Relaxed structures from a DFT study of Cu on Pt's site at the top of the slip by 1/6[11-2] on (111) in Pt (Fm-3m)

They can include metastable forms and reference structures, such as a clean host or a free molecule. Learned potentials proposed many of the starting structures, and made any amorphous part.

A guest at one site (CuPt119), relaxed in r2SCAN with the slip held:
120
Lattice="8.3613 -4.8274 0 0 9.6548 0 -0.1672 1.5126 22.8473" pbc="T T T"
Pt 5.573 -1.609 1.092
Pt 1.395 0.805 1.101
Pt 4.18 0.805 1.101
Pt 6.967 0.805 1.093
Pt 0 3.218 1.098
Pt 2.787 3.217 1.103
Pt 5.574 3.218 1.098
Pt 1.393 5.631 1.093
Pt 4.181 5.631 1.093
Pt 6.968 5.632 1.092
Pt 0.001 8.046 1.092
Pt 2.787 8.045 1.095
Pt 4.18 -0.802 3.377
Pt 6.97 -0.806 3.367
Pt 0.004 1.609 3.377
Pt 2.788 1.609 3.395
Pt 5.571 1.609 3.379
Pt 1.395 4.021 3.379
Pt 4.178 4.02 3.38
Pt 6.965 4.022 3.367
Pt 0 6.437 3.369
Pt 2.787 6.439 3.367
Pt 5.574 6.436 3.369
Pt 1.395 8.853 3.376
Pt 6.967 -2.413 5.643
Pt 5.574 -0.001 5.644
Pt 6.968 2.415 5.645
Pt -0.002 4.828 5.645
Pt 2.787 4.828 5.646
Pt 5.576 4.827 5.646
Pt 1.394 7.24 5.644
Pt 4.18 7.239 5.645
Pt 0 9.655 5.643
Pt 2.788 0.002 5.675
Pt 1.395 2.414 5.676
Pt 4.179 2.413 5.679
Pt 5.556 -1.601 7.915
Pt 6.952 0.817 7.915
Pt -0.015 3.227 7.918
Pt 5.589 3.228 7.922
Pt 1.391 5.612 7.915
Pt 4.183 5.612 7.916
Pt 6.983 5.644 7.914
Pt 2.786 8.028 7.917
Pt 0.017 8.053 7.914
Pt 1.414 0.816 7.959
Pt 4.162 0.817 7.963
Pt 2.789 3.195 7.964
Pt 4.152 -0.773 10.209
Pt 6.961 -0.8 10.205
Pt 0.034 1.618 10.208
Cu 2.781 1.608 10.227
Pt 5.541 1.616 10.216
Pt 1.407 3.982 10.211
Pt 4.169 3.989 10.218
Pt 6.978 4.029 10.205
Pt 0.003 6.433 10.202
Pt 2.787 6.427 10.207
Pt 5.573 6.442 10.202
Pt 1.419 8.876 10.207
Pt 5.388 -1.705 12.536
Pt 8.184 -1.707 12.538
Pt 1.24 0.715 12.51
Pt 4.016 0.719 12.5
Pt 6.793 0.71 12.541
Pt 2.63 3.119 12.502
Pt 5.42 3.129 12.544
Pt 8.203 3.123 12.537
Pt 1.217 5.519 12.538
Pt 4.011 5.528 12.542
Pt 6.805 5.543 12.537
Pt 2.614 7.941 12.538
Pt 8.199 -3.313 14.834
Pt 4.009 -0.9 14.836
Pt 6.797 -0.901 14.837
Pt 2.623 1.513 14.811
Pt 5.404 1.514 14.837
Pt 8.193 1.513 14.842
Pt 1.226 3.922 14.837
Pt 4.013 3.923 14.839
Pt 6.804 3.929 14.84
Pt 2.618 6.336 14.839
Pt 5.407 6.339 14.842
Pt 1.23 8.757 14.834
Pt 6.801 -2.51 17.11
Pt 2.62 -0.094 17.102
Pt 5.406 -0.098 17.107
Pt 8.193 -0.096 17.112
Pt 1.228 2.317 17.103
Pt 4.011 2.316 17.105
Pt 6.8 2.318 17.112
Pt 2.619 4.731 17.111
Pt 5.408 4.73 17.113
Pt 8.196 4.732 17.106
Pt 1.227 7.145 17.11
Pt 4.013 7.143 17.112
Pt 5.407 -1.706 19.384
Pt 8.195 -1.706 19.386
Pt 1.228 0.709 19.381
Pt 4.012 0.708 19.381
Pt 6.799 0.708 19.384
Pt 2.619 3.121 19.384
Pt 5.406 3.122 19.386
Pt 8.194 3.122 19.383
Pt 1.227 5.535 19.387
Pt 4.013 5.535 19.387
Pt 6.802 5.536 19.384
Pt 2.62 7.949 19.383
Pt 8.195 -3.315 21.662
Pt 4.013 -0.901 21.659
Pt 6.801 -0.901 21.662
Pt 2.62 1.513 21.666
Pt 5.406 1.513 21.662
Pt 8.194 1.512 21.662
Pt 1.227 3.926 21.668
Pt 4.013 3.926 21.668
Pt 6.8 3.927 21.662
Pt 2.62 6.34 21.665
Pt 5.407 6.34 21.663
Pt 1.226 8.754 21.659

A guest at one site (CuPt119), relaxed in r2SCAN with the slip held:
120
Lattice="8.3613 -4.8274 0 0 9.6548 0 -0.1672 1.5126 22.8473" pbc="T T T"
Pt 5.578 -1.611 1.092
Pt 1.394 0.804 1.117
Pt 4.178 0.804 1.101
Pt 6.968 0.805 1.095
Pt 0.002 3.216 1.102
Pt 2.785 3.215 1.102
Pt 5.571 3.217 1.092
Pt 1.394 5.635 1.093
Pt 4.18 5.632 1.095
Pt 6.97 5.632 1.102
Pt 0.001 8.049 1.101
Pt 2.786 8.049 1.1
Pt 4.184 -0.807 3.371
Pt 6.967 -0.804 3.374
Pt 0.001 1.609 3.401
Pt 2.787 1.609 3.401
Pt 5.575 1.61 3.374
Pt 1.393 4.026 3.372
Pt 4.181 4.024 3.375
Pt 6.965 4.021 3.371
Pt -0.001 6.435 3.375
Pt 2.787 6.436 3.374
Pt 5.573 6.437 3.375
Pt 1.394 8.851 3.401
Pt 6.953 -2.405 5.651
Pt 2.766 0.013 5.685
Pt 5.555 0.014 5.651
Pt 1.393 2.387 5.686
Pt 4.196 2.423 5.651
Pt 6.989 2.424 5.65
Pt -0.004 4.804 5.651
Pt 2.79 4.804 5.652
Pt 5.593 4.841 5.651
Pt 1.393 7.224 5.65
Pt 4.159 7.249 5.65
Pt 0.023 9.668 5.686
Pt 5.569 -1.607 7.907
Cu 1.398 0.807 7.93
Pt 4.143 0.806 7.912
Pt 6.967 0.804 7.904
Pt 0.015 3.186 7.913
Pt 2.77 3.185 7.913
Pt 5.578 3.221 7.907
Pt 1.393 5.627 7.907
Pt 4.181 5.631 7.904
Pt 7.005 5.634 7.912
Pt 0.02 8.077 7.911
Pt 2.767 8.075 7.911
Pt 4.188 -0.81 10.202
Pt 6.983 -0.813 10.197
Pt 0.012 1.597 10.173
Pt 2.784 1.607 10.177
Pt 5.566 1.597 10.195
Pt 1.393 4.031 10.203
Pt 4.166 4.022 10.197
Pt 6.958 4.016 10.204
Pt 5.584 6.426 10.195
Pt -0.004 6.45 10.195
Pt 2.787 6.455 10.196
Pt 1.389 8.867 10.172
Pt 5.407 -1.704 12.536
Pt 8.196 -1.703 12.54
Pt 1.223 0.706 12.518
Pt 4.01 0.709 12.535
Pt 6.801 0.709 12.537
Pt 2.619 3.118 12.536
Pt 5.408 3.122 12.535
Pt 8.195 3.121 12.541
Pt 1.228 5.535 12.537
Pt 4.014 5.534 12.537
Pt 6.8 5.537 12.541
Pt 2.622 7.949 12.539
Pt 8.197 -3.317 14.838
Pt 4.016 -0.902 14.842
Pt 6.804 -0.903 14.84
Pt 2.617 1.511 14.837
Pt 5.404 1.511 14.838
Pt 8.194 1.515 14.84
Pt 1.227 3.929 14.844
Pt 4.01 3.924 14.839
Pt 6.797 3.925 14.842
Pt 2.621 6.344 14.84
Pt 5.409 6.339 14.84
Pt 1.227 8.757 14.837
Pt 6.802 -2.51 17.114
Pt 2.619 -0.096 17.111
Pt 5.407 -0.097 17.11
Pt 8.194 -0.096 17.114
Pt 1.226 2.318 17.113
Pt 4.012 2.317 17.112
Pt 6.799 2.316 17.11
Pt 2.62 4.732 17.113
Pt 5.407 4.73 17.111
Pt 8.194 4.731 17.111
Pt 1.226 7.145 17.111
Pt 4.015 7.144 17.111
Pt 5.407 -1.706 19.386
Pt 8.194 -1.706 19.393
Pt 1.226 0.708 19.39
Pt 4.013 0.708 19.386
Pt 6.8 0.708 19.385
Pt 2.62 3.122 19.392
Pt 5.407 3.122 19.386
Pt 8.194 3.122 19.385
Pt 1.226 5.535 19.388
Pt 4.014 5.535 19.385
Pt 6.801 5.536 19.387
Pt 2.619 7.95 19.384
Pt 8.195 -3.315 21.671
Pt 4.012 -0.901 21.663
Pt 6.8 -0.901 21.668
Pt 2.619 1.513 21.67
Pt 5.407 1.514 21.663
Pt 8.194 1.512 21.663
Pt 1.226 3.925 21.671
Pt 4.014 3.927 21.667
Pt 6.802 3.926 21.663
Pt 2.62 6.339 21.663
Pt 5.407 6.341 21.664
Pt 1.226 8.752 21.667

A guest at one site (CuPt119), relaxed in r2SCAN with the slip held:
120
Lattice="8.3613 -4.8274 0 0 9.6548 0 -0.1672 1.5126 22.8473" pbc="T T T"
Pt 5.574 -1.609 1.1
Pt 1.393 0.805 1.121
Pt 4.186 0.802 1.094
Pt 6.968 0.805 1.099
Pt 0.002 3.217 1.122
Pt 2.786 3.218 1.121
Pt 5.574 3.218 1.1
Pt 1.394 5.637 1.096
Pt 4.18 5.633 1.1
Pt 6.962 5.63 1.095
Pt -0.001 8.045 1.099
Pt 2.787 8.045 1.099
Pt 4.162 -0.797 3.38
Pt 6.955 -0.797 3.378
Pt 0.019 1.621 3.406
Pt 2.768 1.621 3.406
Pt 5.559 1.621 3.38
Pt 1.394 3.999 3.408
Pt 4.194 4.031 3.378
Pt 6.986 4.03 3.38
Pt -0.003 6.417 3.381
Pt 2.79 6.417 3.381
Pt 5.59 6.449 3.381
Pt 1.393 8.836 3.378
Pt 7.006 -2.414 5.641
Pt 2.769 0.033 5.64
Pt 5.574 -0.001 5.642
Cu 1.394 2.414 5.637
Pt 4.143 2.414 5.64
Pt 6.967 2.413 5.643
Pt 0.019 4.795 5.642
Pt 2.768 4.796 5.642
Pt 5.574 4.827 5.643
Pt 1.393 7.242 5.643
Pt 4.181 7.241 5.643
Pt 0.018 9.687 5.641
Pt 5.591 -1.622 7.901
Pt 1.394 0.831 7.867
Pt 4.193 0.797 7.901
Pt 6.987 0.796 7.9
Pt 0.022 3.206 7.869
Pt 2.765 3.205 7.869
Pt 5.557 3.205 7.901
Pt 1.393 5.647 7.902
Pt 4.161 5.624 7.901
Pt 6.955 5.624 7.902
Pt -0.003 8.067 7.9
Pt 2.79 8.067 7.899
Pt 4.175 -0.806 10.204
Pt 6.957 -0.799 10.208
Pt 0.003 1.611 10.178
Pt 2.784 1.611 10.178
Pt 5.572 1.612 10.204
Pt 1.394 4.02 10.179
Pt 4.192 4.03 10.209
Pt 6.974 4.023 10.203
Pt -0.002 6.432 10.206
Pt 2.788 6.433 10.205
Pt 5.577 6.441 10.204
Pt 1.393 8.839 10.207
Pt 5.405 -1.704 12.545
Pt 8.195 -1.707 12.533
Pt 1.227 0.71 12.532
Pt 4.012 0.711 12.537
Pt 6.799 0.707 12.547
Pt 2.62 3.121 12.53
Pt 5.408 3.124 12.546
Pt 8.195 3.121 12.545
Pt 1.227 5.531 12.541
Pt 4.014 5.535 12.548
Pt 6.803 5.537 12.54
Pt 2.618 7.948 12.546
Pt 8.196 -3.314 14.841
Pt 4.015 -0.901 14.844
Pt 6.804 -0.902 14.845
Pt 2.619 1.513 14.84
Pt 5.406 1.512 14.844
Pt 8.194 1.513 14.847
Pt 1.227 3.926 14.843
Pt 4.009 3.925 14.845
Pt 6.799 3.927 14.844
Pt 2.619 6.34 14.847
Pt 5.408 6.34 14.845
Pt 1.226 8.756 14.843
Pt 6.801 -2.51 17.115
Pt 2.62 -0.096 17.112
Pt 5.407 -0.097 17.114
Pt 8.194 -0.096 17.12
Pt 1.227 2.317 17.116
Pt 4.013 2.317 17.114
Pt 6.8 2.317 17.115
Pt 2.619 4.731 17.119
Pt 5.406 4.731 17.114
Pt 8.194 4.731 17.113
Pt 1.226 7.144 17.115
Pt 4.014 7.144 17.116
Pt 5.407 -1.705 19.388
Pt 8.195 -1.705 19.394
Pt 1.226 0.707 19.39
Pt 4.012 0.708 19.387
Pt 6.799 0.708 19.392
Pt 2.62 3.122 19.394
Pt 5.407 3.123 19.388
Pt 8.194 3.121 19.388
Pt 1.226 5.535 19.395
Pt 4.015 5.536 19.392
Pt 6.802 5.535 19.388
Pt 2.62 7.949 19.388
Pt 8.196 -3.312 21.671
Pt 4.013 -0.901 21.667
Pt 6.803 -0.901 21.671
Pt 2.618 1.515 21.67
Pt 5.409 1.511 21.663
Pt 8.196 1.51 21.671
Pt 1.226 3.926 21.683
Pt 4.011 3.926 21.671
Pt 6.801 3.926 21.667
Pt 2.618 6.338 21.671
Pt 5.405 6.339 21.664
Pt 1.226 8.756 21.663

A guest at one site (CuPt119), relaxed in r2SCAN with the slip held:
120
Lattice="8.3613 -4.8274 0 0 9.6548 0 -0.1672 1.5126 22.8473" pbc="T T T"
Pt 5.556 -1.602 1.104
Pt 8.349 -1.602 1.102
Pt 1.413 0.816 1.131
Pt 4.161 0.816 1.131
Pt 6.952 0.816 1.103
Pt 2.787 3.195 1.132
Pt 5.586 3.225 1.102
Pt 1.391 5.613 1.105
Pt 4.183 5.613 1.105
Pt 6.983 5.644 1.103
Pt 2.787 8.031 1.102
Pt 0.018 8.053 1.104
Pt 4.163 -0.773 3.368
Pt 6.969 -0.804 3.369
Pt 0.039 1.609 3.368
Cu 2.787 1.607 3.366
Pt 5.535 1.609 3.368
Pt 1.413 3.992 3.369
Pt 4.161 3.991 3.369
Pt 6.967 4.023 3.369
Pt -0.001 6.438 3.369
Pt 2.787 6.437 3.37
Pt 5.576 6.437 3.37
Pt 1.412 8.882 3.368
Pt 6.985 -2.426 5.63
Pt 2.787 0.024 5.601
Pt 5.588 -0.008 5.632
Pt 1.414 2.401 5.602
Pt 4.16 2.401 5.601
Pt 6.95 2.401 5.63
Pt 0.02 4.82 5.631
Pt 2.787 4.842 5.633
Pt 5.555 4.82 5.631
Pt 1.39 7.262 5.63
Pt 4.184 7.262 5.631
Pt -0.013 9.647 5.632
Pt 5.575 -1.609 7.903
Pt 1.395 0.805 7.882
Pt 4.18 0.805 7.882
Pt 6.969 0.804 7.903
Pt -0.003 3.219 7.908
Pt 2.788 3.217 7.882
Pt 5.577 3.22 7.907
Pt 1.394 5.632 7.904
Pt 4.18 5.633 7.904
Pt 6.967 5.632 7.903
Pt -0.001 8.045 7.903
Pt 2.786 8.043 7.907
Pt 4.178 -0.802 10.202
Pt 6.966 -0.802 10.209
Pt 0.002 1.609 10.203
Pt 2.786 1.609 10.191
Pt 5.572 1.61 10.202
Pt 1.395 4.02 10.203
Pt 4.18 4.021 10.203
Pt 6.969 4.023 10.209
Pt 0.001 6.436 10.204
Pt 2.789 6.434 10.209
Pt 5.575 6.437 10.204
Pt 1.394 8.851 10.203
Pt 5.409 -1.705 12.544
Pt 8.196 -1.707 12.548
Pt 1.227 0.708 12.542
Pt 4.013 0.708 12.541
Pt 6.802 0.707 12.544
Pt 2.62 3.121 12.543
Pt 5.405 3.121 12.547
Pt 8.192 3.122 12.544
Pt 1.227 5.536 12.546
Pt 4.012 5.536 12.546
Pt 6.799 5.535 12.544
Pt 2.62 7.95 12.546
Pt 8.195 -3.315 14.847
Pt 4.014 -0.9 14.845
Pt 6.802 -0.901 14.847
Pt 2.62 1.512 14.849
Pt 5.406 1.512 14.846
Pt 8.194 1.513 14.845
Pt 6.799 3.926 14.846
Pt 2.62 6.34 14.848
Pt 5.407 6.34 14.845
Pt 1.227 8.754 14.845
Pt 1.227 3.926 14.851
Pt 4.012 3.926 14.851
Pt 6.8 -2.51 17.116
Pt 2.62 -0.097 17.119
Pt 5.406 -0.097 17.116
Pt 8.193 -0.096 17.12
Pt 1.227 2.318 17.122
Pt 4.013 2.318 17.122
Pt 6.801 2.318 17.116
Pt 2.62 4.73 17.122
Pt 5.408 4.731 17.12
Pt 8.195 4.731 17.116
Pt 1.226 7.144 17.116
Pt 4.014 7.144 17.116
Pt 5.406 -1.706 19.391
Pt 8.196 -1.706 19.396
Pt 1.228 0.711 19.395
Pt 4.012 0.711 19.395
Pt 6.802 0.706 19.388
Pt 2.62 3.122 19.408
Pt 5.405 3.122 19.396
Pt 8.195 3.121 19.391
Pt 1.228 5.533 19.395
Pt 4.012 5.533 19.395
Pt 6.799 5.534 19.388
Pt 2.62 7.951 19.388
Pt 8.19 -3.317 21.665
Pt 4.014 -0.902 21.669
Pt 6.801 -0.901 21.67
Pt 2.62 1.513 21.692
Pt 5.412 1.51 21.665
Pt 8.194 1.513 21.67
Pt 1.228 3.925 21.691
Pt 4.012 3.925 21.691
Pt 6.8 3.927 21.67
Pt 2.62 6.345 21.666
Pt 5.407 6.341 21.67
Pt 1.225 8.753 21.669

A guest at one site (CuPt119), relaxed in r2SCAN with the slip held:
120
Lattice="8.3613 -4.8274 0 0 9.6548 0 -0.1672 1.5126 22.8473" pbc="T T T"
Pt 5.574 -1.609 1.093
Cu 1.394 0.805 1.092
Pt 4.143 0.804 1.093
Pt 6.967 0.804 1.093
Pt 0.019 3.186 1.094
Pt 2.768 3.187 1.093
Pt 5.574 3.218 1.093
Pt 1.393 5.632 1.094
Pt 4.181 5.632 1.093
Pt 7.005 5.632 1.093
Pt 0.018 8.077 1.093
Pt 2.768 8.077 1.093
Pt 0.02 1.597 3.329
Pt 2.767 1.597 3.329
Pt 1.393 8.873 3.329
Pt 4.193 -0.812 3.36
Pt 6.986 -0.812 3.358
Pt 5.558 1.597 3.358
Pt 1.394 4.037 3.36
Pt 4.162 4.016 3.358
Pt 6.955 4.015 3.36
Pt 5.59 6.425 3.358
Pt -0.003 6.456 3.358
Pt 2.79 6.457 3.358
Pt 6.965 -2.411 5.639
Pt 2.785 0.001 5.613
Pt 5.575 0 5.635
Pt 1.394 2.412 5.613
Pt 4.184 2.416 5.639
Pt 6.967 2.413 5.634
Pt 0 4.828 5.635
Pt 2.787 4.828 5.635
Pt 5.574 4.827 5.635
Pt 1.394 7.236 5.638
Pt 4.182 7.241 5.634
Pt 0.002 9.655 5.613
Pt 5.572 -1.608 7.909
Pt 1.394 0.805 7.891
Pt 4.177 0.804 7.901
Pt 6.968 0.804 7.906
Pt 0.002 3.216 7.903
Pt 2.785 3.215 7.903
Pt 5.576 3.22 7.909
Pt 1.393 5.63 7.909
Pt 4.181 5.632 7.906
Pt 6.971 5.632 7.902
Pt 0.002 8.049 7.901
Pt 2.785 8.048 7.901
Pt 4.181 -0.805 10.204
Pt 6.968 -0.805 10.21
Pt 0 1.609 10.205
Pt 2.787 1.61 10.204
Pt 5.575 1.608 10.207
Pt 1.394 4.025 10.207
Pt 4.18 4.023 10.209
Pt 6.966 4.021 10.205
Pt 0 6.436 10.208
Pt 2.787 6.437 10.208
Pt 5.574 6.436 10.208
Pt 1.393 8.852 10.203
Pt 5.407 -1.705 12.547
Pt 1.226 0.707 12.549
Pt 4.013 0.708 12.544
Pt 6.801 0.708 12.548
Pt 2.619 3.121 12.55
Pt 5.407 3.123 12.547
Pt 8.195 3.123 12.545
Pt 1.226 5.535 12.549
Pt 4.013 5.536 12.548
Pt 6.801 5.536 12.546
Pt 2.619 7.95 12.545
Pt 8.195 -1.707 12.551
Pt 4.013 -0.901 14.847
Pt 5.406 1.514 14.847
Pt 8.193 1.512 14.848
Pt 6.801 3.927 14.847
Pt 2.621 6.34 14.848
Pt 5.408 6.341 14.848
Pt 8.195 -3.315 14.853
Pt 6.801 -0.901 14.852
Pt 2.619 1.512 14.853
Pt 1.226 3.925 14.854
Pt 4.012 3.926 14.851
Pt 1.226 8.753 14.851
Pt 6.803 -2.511 17.124
Pt 2.618 -0.093 17.123
Pt 5.409 -0.098 17.116
Pt 8.196 -0.099 17.124
Pt 1.226 2.318 17.135
Pt 4.011 2.317 17.123
Pt 6.801 2.317 17.119
Pt 2.618 4.729 17.123
Pt 5.405 4.729 17.116
Pt 8.196 4.734 17.123
Pt 1.226 7.147 17.116
Pt 4.013 7.144 17.119
Pt 5.407 -1.706 19.394
Pt 8.195 -1.706 19.416
Pt 1.226 0.71 19.416
Pt 4.017 0.706 19.39
Pt 6.8 0.708 19.394
Pt 2.619 3.121 19.416
Pt 5.407 3.122 19.394
Pt 8.193 3.121 19.394
Pt 1.226 5.54 19.39
Pt 4.014 5.536 19.394
Pt 6.797 5.533 19.39
Pt 2.62 7.949 19.394
Pt 3.996 -0.894 21.674
Pt 6.789 -0.894 21.672
Pt -0.148 1.524 21.703
Pt 2.6 1.524 21.703
Pt 5.391 1.524 21.673
Pt 8.191 1.493 21.674
Pt 1.226 3.903 21.702
Pt 4.025 3.934 21.672
Pt 6.818 3.934 21.674
Pt 2.623 6.321 21.674
Pt 5.423 6.352 21.674
Pt 1.226 8.739 21.672
